Relaxed structures from a DFT study of a neutral Ge atom on Ga's site in clean GaN(11-20)

They can include metastable forms and reference structures, such as a clean host or a free molecule. Learned potentials proposed many of the starting structures, and made any amorphous part.

A slab (Ga63GeH16N64, net moment 1 μB), relaxed in r2SCAN+rVV10 with the first 32 atoms held:
144
Lattice="11.0051 0 0 0 10.3482 0 0 0 25" pbc="T T F"
H 1.093 2.071 6
H 6.595 2.071 6
H 4.41 4.658 6
H 9.912 4.658 6
H 1.093 7.245 6
H 6.595 7.245 6
H 4.41 9.832 6
H 9.912 9.832 6
H 4.145 2.281 6.458
H 9.648 2.281 6.458
H 1.357 4.868 6.458
H 6.86 4.868 6.458
H 4.145 7.455 6.458
H 9.648 7.455 6.458
H 1.357 10.042 6.458
H 6.86 10.042 6.458
Ga 3.668 0 7.284
Ga 9.171 0 7.284
N 3.668 1.949 7.284
N 9.171 1.949 7.284
Ga 1.834 2.587 7.284
Ga 7.337 2.587 7.284
N 1.834 4.536 7.284
N 7.337 4.536 7.284
Ga 3.668 5.174 7.284
Ga 9.171 5.174 7.284
N 3.668 7.123 7.284
N 9.171 7.123 7.284
Ga 1.834 7.761 7.284
Ga 7.337 7.761 7.284
N 1.834 9.71 7.284
N 7.337 9.71 7.284
Ga 0.894 0.03 8.865
Ga 6.397 0.03 8.866
N 0.937 1.975 8.892
N 6.44 1.975 8.892
Ga 4.609 2.616 8.865
Ga 10.111 2.616 8.866
N 4.566 4.561 8.891
N 10.068 4.561 8.892
Ga 0.893 5.203 8.865
Ga 6.397 5.203 8.867
N 0.936 7.148 8.891
N 6.439 7.148 8.89
Ga 4.609 7.791 8.864
Ga 10.111 7.791 8.865
N 4.566 9.736 8.891
N 10.068 9.736 8.892
N 3.677 7.151 10.448
Ga 3.66 0.027 10.472
Ga 9.162 0.027 10.473
N 3.678 1.977 10.452
N 9.181 1.977 10.452
Ga 1.843 2.614 10.473
Ga 7.346 2.615 10.474
N 1.825 4.564 10.452
N 7.327 4.564 10.454
Ga 3.66 5.201 10.471
Ga 9.162 5.201 10.474
N 9.18 7.151 10.451
Ga 1.842 7.788 10.471
Ga 7.345 7.788 10.471
N 1.825 9.738 10.451
N 7.327 9.738 10.452
Ga 0.913 0.026 12.047
Ga 6.416 0.027 12.048
Ga 4.59 2.613 12.047
Ga 10.092 2.613 12.049
Ga 0.912 5.2 12.047
Ga 4.589 7.787 12.042
Ga 10.092 7.787 12.046
N 0.922 1.975 12.058
N 6.425 1.976 12.06
N 4.582 4.562 12.054
N 10.083 4.562 12.059
Ga 6.417 5.199 12.054
N 0.92 7.149 12.054
N 6.423 7.149 12.052
N 4.582 9.737 12.056
N 10.084 9.736 12.057
Ga 3.667 0.025 13.648
Ga 9.171 0.024 13.649
N 3.671 1.974 13.638
N 9.174 1.974 13.639
Ga 1.835 2.611 13.65
N 1.833 4.561 13.637
N 7.333 4.563 13.65
Ga 3.668 5.197 13.643
N 3.668 7.148 13.629
N 9.171 7.147 13.635
Ga 1.833 7.784 13.645
Ga 7.337 7.784 13.642
N 1.832 9.735 13.637
N 7.336 9.735 13.637
Ga 7.338 2.613 13.653
Ga 9.169 5.196 13.652
Ga 0.911 0.028 15.216
Ga 6.417 0.024 15.219
N 0.93 1.979 15.24
N 6.435 1.977 15.243
Ga 4.595 2.611 15.216
Ga 10.095 2.611 15.219
N 4.579 4.56 15.225
N 10.08 4.562 15.241
Ga 0.917 5.198 15.22
Ga 6.407 5.205 15.239
N 0.922 7.15 15.231
N 6.425 7.152 15.223
Ga 4.59 7.793 15.202
Ga 10.091 7.786 15.213
N 4.576 9.743 15.236
N 10.078 9.738 15.238
N 3.674 1.968 16.839
N 9.171 1.963 16.835
N 1.86 4.555 16.833
N 3.653 7.14 16.802
N 9.17 7.134 16.83
N 1.836 9.729 16.829
N 7.338 9.706 16.833
Ga 3.655 0.017 16.877
Ga 9.152 0.014 16.875
Ga 1.855 2.609 16.875
Ga 7.355 2.61 16.88
N 7.321 4.569 16.856
Ga 3.686 5.206 16.852
Ga 9.158 5.188 16.877
Ga 1.842 7.783 16.861
Ga 7.348 7.756 16.852
Ga 0.737 0.141 18.208
Ga 6.236 0.125 18.204
Ga 4.78 2.735 18.206
Ga 10.273 2.728 18.211
Ga 0.751 5.318 18.201
Ga 4.746 7.875 18.18
Ga 10.269 7.901 18.206
N 6.384 7.047 18.338
N 6.432 1.932 18.414
N 0.935 1.95 18.421
N 10.092 4.539 18.413
N 4.655 4.563 18.362
N 0.934 7.129 18.415
N 4.576 9.684 18.416
N 10.076 9.71 18.42
Ge 6.4 5.217 18.477

A slab (Ga63GeH16N64, net moment 1 μB), relaxed in r2SCAN+rVV10 with the first 32 atoms held:
144
Lattice="11.0051 0 0 0 10.3482 0 0 0 25" pbc="T T F"
H 1.093 2.071 6
H 6.595 2.071 6
H 4.41 4.658 6
H 9.912 4.658 6
H 1.093 7.245 6
H 6.595 7.245 6
H 4.41 9.832 6
H 9.912 9.832 6
H 4.145 2.281 6.458
H 9.648 2.281 6.458
H 1.357 4.868 6.458
H 6.86 4.868 6.458
H 4.145 7.455 6.458
H 9.648 7.455 6.458
H 1.357 10.042 6.458
H 6.86 10.042 6.458
Ga 3.668 0 7.284
Ga 9.171 0 7.284
N 3.668 1.949 7.284
N 9.171 1.949 7.284
Ga 1.834 2.587 7.284
Ga 7.337 2.587 7.284
N 1.834 4.536 7.284
N 7.337 4.536 7.284
Ga 3.668 5.174 7.284
Ga 9.171 5.174 7.284
N 3.668 7.123 7.284
N 9.171 7.123 7.284
Ga 1.834 7.761 7.284
Ga 7.337 7.761 7.284
N 1.834 9.71 7.284
N 7.337 9.71 7.284
Ga 0.894 0.029 8.866
Ga 6.396 0.029 8.865
N 0.937 1.974 8.892
N 6.439 1.974 8.893
Ga 4.608 2.616 8.867
Ga 10.112 2.617 8.864
N 4.566 4.561 8.891
N 10.069 4.561 8.891
Ga 0.894 5.204 8.865
Ga 6.395 5.204 8.864
N 0.937 7.149 8.892
N 6.439 7.149 8.891
Ga 4.608 7.791 8.866
Ga 10.112 7.791 8.864
N 4.566 9.736 8.892
N 10.069 9.736 8.891
N 7.328 4.563 10.45
N 9.18 7.151 10.45
Ga 3.66 0.028 10.474
Ga 9.163 0.028 10.472
N 3.679 1.977 10.455
N 9.18 1.977 10.45
Ga 1.845 2.614 10.474
Ga 7.345 2.614 10.474
N 1.825 4.563 10.451
Ga 3.659 5.202 10.472
Ga 9.163 5.202 10.47
N 3.678 7.151 10.451
Ga 1.843 7.788 10.473
Ga 7.345 7.789 10.471
N 1.825 9.738 10.453
N 7.327 9.739 10.452
Ga 6.412 0.024 12.046
Ga 10.097 2.613 12.041
Ga 0.915 5.199 12.048
Ga 6.412 5.203 12.041
Ga 4.587 7.788 12.049
Ga 10.094 7.788 12.043
Ga 0.916 0.026 12.05
N 0.925 1.975 12.059
N 6.422 1.974 12.063
Ga 4.585 2.615 12.057
N 4.581 4.564 12.055
N 10.084 4.562 12.053
N 0.922 7.149 12.057
N 6.423 7.151 12.055
N 4.579 9.737 12.058
N 10.085 9.737 12.055
Ga 9.171 0.022 13.646
N 9.169 1.973 13.629
Ga 7.344 2.619 13.636
N 1.832 4.557 13.637
N 7.336 4.563 13.63
Ga 3.666 5.195 13.65
Ga 9.172 5.203 13.641
N 3.67 7.146 13.637
N 9.172 7.152 13.632
Ga 7.336 7.784 13.647
N 1.833 9.735 13.641
N 7.333 9.739 13.638
Ga 3.669 0.026 13.656
N 3.682 1.976 13.651
Ga 1.84 2.606 13.657
Ga 1.836 7.784 13.651
Ga 0.917 0.024 15.224
Ga 6.409 0.007 15.22
N 0.912 1.974 15.239
Ga 10.095 2.619 15.196
N 4.573 4.561 15.232
N 10.079 4.564 15.227
Ga 0.919 5.198 15.22
Ga 6.396 5.197 15.197
N 0.927 7.15 15.238
N 6.429 7.141 15.233
Ga 4.584 7.783 15.223
Ga 10.097 7.786 15.211
N 4.576 9.738 15.24
N 10.076 9.742 15.237
N 6.453 1.994 15.264
Ga 4.562 2.615 15.275
N 3.666 1.963 16.845
N 9.094 1.985 16.81
N 1.831 4.544 16.832
N 7.34 4.486 16.809
N 3.667 7.127 16.83
N 9.164 7.126 16.814
N 1.835 9.717 16.839
N 7.332 9.719 16.822
Ga 3.653 0.035 16.892
Ga 9.142 0.005 16.865
Ga 1.859 2.594 16.882
Ge 7.307 2.6 16.862
Ga 3.664 5.167 16.894
Ga 9.162 5.188 16.857
Ga 1.855 7.772 16.881
Ga 7.351 7.772 16.867
Ga 0.724 0.127 18.205
Ga 6.237 0.157 18.204
Ga 10.234 2.735 18.206
Ga 0.737 5.306 18.21
Ga 6.216 5.278 18.209
Ga 4.788 7.873 18.202
Ga 10.255 7.891 18.204
N 6.438 1.984 18.328
N 0.873 1.939 18.39
N 4.574 4.526 18.416
N 10.059 4.542 18.412
N 0.916 7.118 18.418
N 6.459 7.087 18.402
N 4.601 9.684 18.407
N 10.056 9.704 18.409
Ga 4.571 2.637 18.566

A slab (Ga63GeH16N64, net moment 1 μB), relaxed in r2SCAN+rVV10 with the first 32 atoms held:
144
Lattice="11.0051 0 0 0 10.3482 0 0 0 25" pbc="T T F"
H 1.093 2.071 6
H 6.595 2.071 6
H 4.41 4.658 6
H 9.912 4.658 6
H 1.093 7.245 6
H 6.595 7.245 6
H 4.41 9.832 6
H 9.912 9.832 6
H 4.145 2.281 6.458
H 9.648 2.281 6.458
H 1.357 4.868 6.458
H 6.86 4.868 6.458
H 4.145 7.455 6.458
H 9.648 7.455 6.458
H 1.357 10.042 6.458
H 6.86 10.042 6.458
Ga 3.668 0 7.284
Ga 9.171 0 7.284
N 3.668 1.949 7.284
N 9.171 1.949 7.284
Ga 1.834 2.587 7.284
Ga 7.337 2.587 7.284
N 1.834 4.536 7.284
N 7.337 4.536 7.284
Ga 3.668 5.174 7.284
Ga 9.171 5.174 7.284
N 3.668 7.123 7.284
N 9.171 7.123 7.284
Ga 1.834 7.761 7.284
Ga 7.337 7.761 7.284
N 1.834 9.71 7.284
N 7.337 9.71 7.284
Ga 0.894 0.029 8.866
Ga 6.396 0.029 8.865
N 0.937 1.974 8.892
N 6.439 1.974 8.893
Ga 4.608 2.617 8.866
Ga 10.111 2.616 8.865
N 4.566 4.561 8.892
N 10.069 4.561 8.89
Ga 0.894 5.204 8.865
Ga 6.396 5.203 8.864
N 0.937 7.149 8.891
N 6.439 7.148 8.891
Ga 4.609 7.791 8.865
Ga 10.112 7.791 8.865
N 4.566 9.736 8.892
N 10.068 9.736 8.891
N 9.18 7.151 10.45
Ga 3.658 0.027 10.473
Ga 9.164 0.028 10.473
N 3.678 1.977 10.452
N 9.18 1.977 10.451
Ga 1.842 2.614 10.473
Ga 7.346 2.613 10.473
N 1.825 4.564 10.451
N 7.327 4.563 10.451
Ga 3.659 5.202 10.472
Ga 9.164 5.201 10.471
N 3.678 7.151 10.452
Ga 1.842 7.788 10.473
Ga 7.346 7.789 10.471
N 1.825 9.738 10.452
N 7.327 9.739 10.452
Ga 6.414 0.024 12.045
Ga 4.586 2.615 12.048
Ga 10.095 2.613 12.049
Ga 0.914 5.2 12.048
Ga 6.414 5.202 12.042
Ga 4.588 7.787 12.048
Ga 10.094 7.788 12.046
Ga 0.914 0.026 12.05
N 0.924 1.975 12.056
N 6.42 1.974 12.063
N 4.581 4.563 12.058
N 10.085 4.562 12.052
N 0.923 7.149 12.057
N 6.424 7.15 12.056
N 4.58 9.736 12.058
N 10.084 9.736 12.056
N 3.671 1.972 13.64
N 9.176 1.975 13.635
Ga 7.355 2.615 13.632
N 1.833 4.559 13.636
N 7.337 4.559 13.632
Ga 3.663 5.199 13.648
Ga 9.177 5.199 13.647
N 3.671 7.149 13.639
N 9.173 7.148 13.633
Ga 7.341 7.782 13.646
N 1.831 9.736 13.641
N 7.334 9.737 13.637
Ga 3.664 0.02 13.651
Ga 9.176 0.027 13.651
Ga 1.824 2.609 13.658
Ga 1.832 7.786 13.653
Ga 0.909 0.023 15.229
Ga 6.416 0.007 15.215
N 0.91 1.973 15.237
Ga 4.561 2.618 15.221
Ga 10.088 2.614 15.245
N 4.576 4.564 15.24
N 10.079 4.56 15.226
Ga 0.911 5.2 15.221
Ga 6.407 5.195 15.197
N 6.431 7.139 15.235
N 0.928 7.151 15.237
Ga 4.591 7.786 15.218
Ga 10.093 7.783 15.219
N 4.578 9.743 15.242
N 10.074 9.737 15.237
N 6.444 1.995 15.261
N 3.631 1.961 16.82
N 9.103 1.98 16.812
Ge 7.366 2.587 16.838
N 7.339 4.479 16.82
N 1.839 4.552 16.823
N 3.67 7.145 16.832
N 9.167 7.108 16.817
N 1.826 9.726 16.841
N 7.342 9.708 16.819
Ga 3.634 0.017 16.88
Ga 9.159 0.021 16.877
Ga 1.778 2.61 16.9
Ga 3.641 5.201 16.874
Ga 9.196 5.154 16.887
Ga 1.842 7.782 16.884
Ga 7.367 7.761 16.865
Ga 6.252 0.121 18.18
Ga 0.714 0.165 18.232
Ga 4.717 2.735 18.167
Ga 0.724 5.29 18.21
Ga 6.245 5.291 18.216
Ga 4.772 7.898 18.207
Ga 10.276 7.868 18.204
N 6.42 1.962 18.291
N 0.871 1.966 18.414
N 4.572 4.535 18.422
N 10.074 4.539 18.425
N 0.944 7.107 18.423
N 6.436 7.098 18.399
N 4.588 9.715 18.423
N 10.071 9.676 18.395
Ga 10.085 2.652 18.635

A slab (Ga63GeH16N64, net moment 1 μB), relaxed in r2SCAN+rVV10 with the first 32 atoms held:
144
Lattice="11.0051 0 0 0 10.3482 0 0 0 25" pbc="T T F"
H 1.093 2.071 6
H 6.595 2.071 6
H 4.41 4.658 6
H 9.912 4.658 6
H 1.093 7.245 6
H 6.595 7.245 6
H 4.41 9.832 6
H 9.912 9.832 6
H 4.145 2.281 6.458
H 9.648 2.281 6.458
H 1.357 4.868 6.458
H 6.86 4.868 6.458
H 4.145 7.455 6.458
H 9.648 7.455 6.458
H 1.357 10.042 6.458
H 6.86 10.042 6.458
Ga 3.668 0 7.284
Ga 9.171 0 7.284
N 3.668 1.949 7.284
N 9.171 1.949 7.284
Ga 1.834 2.587 7.284
Ga 7.337 2.587 7.284
N 1.834 4.536 7.284
N 7.337 4.536 7.284
Ga 3.668 5.174 7.284
Ga 9.171 5.174 7.284
N 3.668 7.123 7.284
N 9.171 7.123 7.284
Ga 1.834 7.761 7.284
Ga 7.337 7.761 7.284
N 1.834 9.71 7.284
N 7.337 9.71 7.284
Ga 0.894 0.029 8.865
Ga 6.396 0.03 8.865
N 0.937 1.974 8.891
N 6.439 1.976 8.892
Ga 4.608 2.616 8.866
Ga 10.112 2.616 8.865
N 4.566 4.561 8.892
N 10.067 4.561 8.892
Ga 0.893 5.204 8.865
Ga 6.397 5.203 8.867
N 0.936 7.148 8.891
N 6.439 7.147 8.891
Ga 4.608 7.791 8.865
Ga 10.112 7.791 8.865
N 4.566 9.736 8.891
N 10.068 9.736 8.891
N 3.677 7.151 10.45
Ga 3.658 0.028 10.472
Ga 9.164 0.027 10.473
N 3.678 1.977 10.451
N 9.181 1.976 10.451
Ga 1.842 2.614 10.474
Ga 7.348 2.612 10.473
N 1.822 4.563 10.452
N 7.329 4.563 10.461
Ga 3.656 5.202 10.47
Ga 9.165 5.203 10.474
N 9.18 7.151 10.45
Ga 1.841 7.788 10.472
Ga 7.347 7.791 10.469
N 1.824 9.738 10.45
N 7.328 9.739 10.451
Ga 0.914 0.026 12.049
Ga 6.416 0.023 12.049
Ga 4.589 2.609 12.049
Ga 10.092 2.609 12.049
Ga 6.404 5.207 12.04
Ga 4.586 7.792 12.045
Ga 10.093 7.788 12.047
N 0.922 1.976 12.057
N 6.427 1.978 12.058
N 4.582 4.56 12.052
N 10.077 4.561 12.062
Ga 0.915 5.198 12.053
N 0.921 7.147 12.055
N 6.421 7.149 12.051
N 4.581 9.739 12.054
N 10.083 9.737 12.056
N 3.675 1.977 13.641
N 9.168 1.975 13.635
N 1.85 4.559 13.638
Ga 3.675 5.203 13.641
N 3.67 7.146 13.631
N 9.171 7.144 13.634
Ga 1.831 7.786 13.65
Ga 7.342 7.775 13.639
N 1.835 9.735 13.634
N 7.332 9.719 13.636
Ga 3.67 0.021 13.653
Ga 9.169 0.019 13.652
Ga 1.836 2.607 13.655
Ga 7.334 2.596 13.657
N 7.304 4.58 13.677
Ga 9.184 5.199 13.66
Ga 0.911 0.025 15.218
Ga 6.416 0.013 15.222
N 0.928 1.976 15.235
N 6.431 1.962 15.229
Ga 4.6 2.592 15.228
Ga 10.095 2.609 15.222
N 4.644 4.578 15.227
N 10.091 4.56 15.228
Ga 0.925 5.199 15.221
N 6.425 7.079 15.222
N 0.923 7.151 15.229
Ga 4.574 7.778 15.223
Ga 10.091 7.787 15.221
N 4.581 9.723 15.232
N 10.077 9.737 15.232
Ge 6.424 5.189 15.253
N 3.678 1.968 16.827
N 9.164 1.959 16.825
N 1.868 4.553 16.813
N 7.314 4.564 16.753
N 3.661 7.137 16.818
N 9.167 7.13 16.822
N 1.835 9.724 16.822
N 7.334 9.696 16.815
Ga 3.653 0.019 16.88
Ga 9.145 0.009 16.873
Ga 1.861 2.607 16.876
Ga 7.346 2.609 16.874
Ga 3.698 5.203 16.931
Ga 9.146 5.186 16.865
Ga 7.343 7.746 16.92
Ga 1.848 7.779 16.87
Ga 0.736 0.135 18.205
Ga 6.226 0.113 18.201
Ga 4.777 2.75 18.235
Ga 10.265 2.719 18.206
Ga 0.752 5.307 18.19
Ga 4.77 7.885 18.208
Ga 10.263 7.889 18.21
N 0.929 1.945 18.411
N 6.427 1.921 18.39
N 4.603 4.548 18.43
N 10.088 4.53 18.386
N 0.929 7.118 18.409
N 6.414 7.116 18.417
N 4.553 9.7 18.419
N 10.075 9.702 18.409
Ga 6.403 5.229 18.604

A slab (Ga63GeH16N64, net moment 1 μB), relaxed in r2SCAN+rVV10 with the first 32 atoms held:
144
Lattice="11.0051 0 0 0 10.3482 0 0 0 25" pbc="T T F"
H 1.093 2.071 6
H 6.595 2.071 6
H 4.41 4.658 6
H 9.912 4.658 6
H 1.093 7.245 6
H 6.595 7.245 6
H 4.41 9.832 6
H 9.912 9.832 6
H 4.145 2.281 6.458
H 9.648 2.281 6.458
H 1.357 4.868 6.458
H 6.86 4.868 6.458
H 4.145 7.455 6.458
H 9.648 7.455 6.458
H 1.357 10.042 6.458
H 6.86 10.042 6.458
Ga 3.668 0 7.284
Ga 9.171 0 7.284
N 3.668 1.949 7.284
N 9.171 1.949 7.284
Ga 1.834 2.587 7.284
Ga 7.337 2.587 7.284
N 1.834 4.536 7.284
N 7.337 4.536 7.284
Ga 3.668 5.174 7.284
Ga 9.171 5.174 7.284
N 3.668 7.123 7.284
N 9.171 7.123 7.284
Ga 1.834 7.761 7.284
Ga 7.337 7.761 7.284
N 1.834 9.71 7.284
N 7.337 9.71 7.284
Ga 0.895 0.028 8.867
Ga 6.394 0.026 8.865
N 0.94 1.973 8.893
N 6.438 1.973 8.901
Ga 4.606 2.618 8.866
Ga 10.116 2.617 8.862
N 4.566 4.562 8.892
N 10.068 4.561 8.891
Ga 0.895 5.204 8.866
Ga 6.394 5.206 8.862
N 0.938 7.148 8.891
N 6.439 7.15 8.892
Ga 4.607 7.79 8.866
Ga 10.113 7.79 8.865
N 4.565 9.736 8.891
N 10.068 9.736 8.891
N 9.18 1.973 10.448
N 7.329 4.563 10.449
N 9.18 7.153 10.45
Ga 3.66 0.022 10.475
Ga 9.165 0.022 10.473
N 3.686 1.974 10.457
Ga 1.841 2.612 10.478
Ga 7.359 2.621 10.462
N 1.825 4.561 10.451
Ga 3.657 5.203 10.473
Ga 9.166 5.207 10.472
N 3.678 7.151 10.451
Ga 1.842 7.787 10.476
Ga 7.346 7.785 10.475
N 1.825 9.738 10.451
N 7.326 9.741 10.453
Ga 10.093 2.618 12.035
Ga 6.407 5.196 12.036
Ga 0.915 0.02 12.054
Ga 6.418 0.001 12.055
N 0.91 1.971 12.06
N 6.454 1.991 12.103
Ga 4.57 2.619 12.058
N 4.581 4.559 12.057
N 10.082 4.56 12.054
Ga 0.918 5.201 12.052
N 0.919 7.148 12.055
N 6.427 7.136 12.059
Ga 4.587 7.782 12.054
Ga 10.091 7.782 12.053
N 4.586 9.738 12.055
N 10.08 9.738 12.059
N 3.666 1.967 13.634
N 9.111 1.987 13.634
N 7.335 4.492 13.635
N 1.833 4.557 13.636
N 3.67 7.147 13.636
N 9.167 7.133 13.636
N 1.834 9.73 13.636
N 7.335 9.723 13.634
Ga 3.667 0.015 13.658
Ga 1.827 2.609 13.657
Ge 7.336 2.604 13.653
Ga 3.665 5.2 13.659
Ga 9.191 5.192 13.658
Ga 1.832 7.78 13.658
Ga 7.336 7.771 13.658
Ga 9.168 10.345 13.658
Ga 0.914 0.015 15.227
N 0.913 1.968 15.227
N 6.458 1.987 15.178
Ga 4.571 2.614 15.221
Ga 10.094 2.614 15.249
N 4.577 4.556 15.235
N 10.078 4.556 15.239
Ga 0.917 5.196 15.231
Ga 6.406 5.192 15.249
N 0.923 7.145 15.237
N 6.431 7.133 15.232
Ga 4.589 7.778 15.229
Ga 10.092 7.778 15.232
N 4.583 9.735 15.236
N 10.076 9.735 15.234
Ga 6.419 10.345 15.226
N 3.671 1.954 16.817
N 9.172 1.954 16.834
N 1.836 4.541 16.83
N 7.34 4.544 16.834
N 3.667 7.13 16.83
N 9.17 7.132 16.835
N 1.836 9.717 16.828
N 7.339 9.718 16.824
Ga 3.655 0.007 16.887
Ga 9.16 0.006 16.89
Ga 1.846 2.596 16.881
Ga 7.369 2.609 16.903
Ga 3.653 5.187 16.892
Ga 9.161 5.189 16.894
Ga 1.847 7.771 16.886
Ga 7.351 7.767 16.888
Ga 0.754 0.12 18.24
Ga 6.25 0.111 18.239
Ga 4.742 2.711 18.238
Ga 0.753 5.296 18.242
Ga 4.748 7.882 18.243
Ga 10.259 7.883 18.245
Ga 10.261 2.706 18.256
Ga 6.254 5.296 18.258
N 0.936 1.937 18.425
N 6.419 1.932 18.395
N 4.572 4.528 18.431
N 10.079 4.525 18.43
N 0.932 7.113 18.429
N 6.43 7.116 18.427
N 4.569 9.7 18.431
N 10.079 9.701 18.429

A slab (Ga63GeH16N64, net moment 1 μB), relaxed in r2SCAN+rVV10 with the first 32 atoms held:
144
Lattice="11.0051 0 0 0 10.3482 0 0 0 25" pbc="T T F"
H 1.093 2.071 6
H 6.595 2.071 6
H 4.41 4.658 6
H 9.912 4.658 6
H 1.093 7.245 6
H 6.595 7.245 6
H 4.41 9.832 6
H 9.912 9.832 6
H 4.145 2.281 6.458
H 9.648 2.281 6.458
H 1.357 4.868 6.458
H 6.86 4.868 6.458
H 4.145 7.455 6.458
H 9.648 7.455 6.458
H 1.357 10.042 6.458
H 6.86 10.042 6.458
Ga 3.668 0 7.284
Ga 9.171 0 7.284
N 3.668 1.949 7.284
N 9.171 1.949 7.284
Ga 1.834 2.587 7.284
Ga 7.337 2.587 7.284
N 1.834 4.536 7.284
N 7.337 4.536 7.284
Ga 3.668 5.174 7.284
Ga 9.171 5.174 7.284
N 3.668 7.123 7.284
N 9.171 7.123 7.284
Ga 1.834 7.761 7.284
Ga 7.337 7.761 7.284
N 1.834 9.71 7.284
N 7.337 9.71 7.284
Ga 0.895 0.029 8.868
Ga 6.397 0.027 8.868
N 0.938 1.975 8.891
N 6.442 1.979 8.893
Ga 4.606 2.61 8.867
Ga 10.112 2.611 8.867
N 4.568 4.557 8.89
N 10.058 4.558 8.896
Ga 0.895 5.201 8.87
Ga 6.384 5.209 8.854
N 0.937 7.145 8.89
N 6.437 7.145 8.891
Ga 4.605 7.796 8.865
Ga 10.115 7.792 8.865
N 4.567 9.738 8.89
N 10.068 9.736 8.89
N 9.176 1.977 10.449
N 3.679 7.148 10.448
N 9.181 7.147 10.45
N 1.827 9.736 10.449
Ga 3.66 0.022 10.478
Ga 9.166 0.021 10.479
N 3.681 1.978 10.453
Ga 1.841 2.607 10.48
Ga 7.345 2.588 10.482
N 1.836 4.559 10.454
N 7.3 4.578 10.498
Ga 3.658 5.206 10.462
Ga 9.183 5.207 10.485
Ga 1.838 7.788 10.477
Ga 7.356 7.784 10.462
N 7.326 9.725 10.453
Ga 0.917 0.02 12.057
Ga 6.417 0.011 12.057
N 0.921 1.969 12.055
N 6.424 1.963 12.054
Ga 4.592 2.585 12.057
Ga 10.095 2.602 12.057
N 4.643 4.575 12.052
N 10.088 4.554 12.053
Ga 0.921 5.198 12.056
Ge 6.418 5.193 12.053
N 0.922 7.144 12.054
N 6.424 7.08 12.052
Ga 4.568 7.781 12.057
Ga 10.096 7.788 12.057
N 4.587 9.721 12.055
N 10.085 9.734 12.055
N 3.673 1.969 13.632
N 9.168 1.968 13.634
N 1.845 4.55 13.628
N 7.307 4.57 13.579
N 3.671 7.138 13.637
N 9.173 7.139 13.633
N 1.835 9.727 13.636
N 7.334 9.715 13.631
Ga 3.669 0.013 13.664
Ga 9.173 0.013 13.661
Ga 1.833 2.598 13.66
Ga 7.335 2.58 13.657
Ga 3.665 5.197 13.681
Ga 9.19 5.197 13.653
Ga 1.83 7.779 13.663
Ga 7.348 7.775 13.68
Ga 0.914 0.014 15.233
Ga 6.415 0.011 15.234
N 0.926 1.965 15.236
N 6.43 1.968 15.232
Ga 4.588 2.596 15.236
Ga 10.093 2.597 15.233
N 4.577 4.549 15.237
N 10.072 4.549 15.227
Ga 0.914 5.186 15.23
Ga 6.401 5.196 15.243
N 0.926 7.136 15.236
N 6.426 7.138 15.236
Ga 4.587 7.781 15.238
Ga 10.096 7.777 15.236
N 4.577 9.729 15.239
N 10.079 9.726 15.236
N 3.666 1.949 16.833
N 9.17 1.948 16.832
N 1.834 4.536 16.83
N 7.34 4.535 16.813
N 3.667 7.123 16.834
N 9.17 7.124 16.831
N 1.835 9.71 16.834
N 7.339 9.711 16.831
Ga 3.654 0.003 16.894
Ga 9.158 0.003 16.889
Ga 1.846 2.59 16.89
Ga 7.353 2.589 16.888
Ga 3.652 5.179 16.897
Ga 9.158 5.18 16.885
Ga 1.847 7.765 16.891
Ga 7.353 7.767 16.895
Ga 0.748 0.116 18.242
Ga 6.253 0.115 18.243
Ga 4.753 2.701 18.243
Ga 10.255 2.702 18.241
Ga 0.748 5.29 18.241
Ga 6.259 5.284 18.246
Ga 4.754 7.875 18.245
Ga 10.256 7.877 18.243
N 0.928 1.933 18.43
N 6.432 1.933 18.425
N 4.578 4.518 18.428
N 10.074 4.519 18.423
N 0.928 7.106 18.43
N 6.432 7.103 18.427
N 4.576 9.693 18.431
N 10.075 9.694 18.43
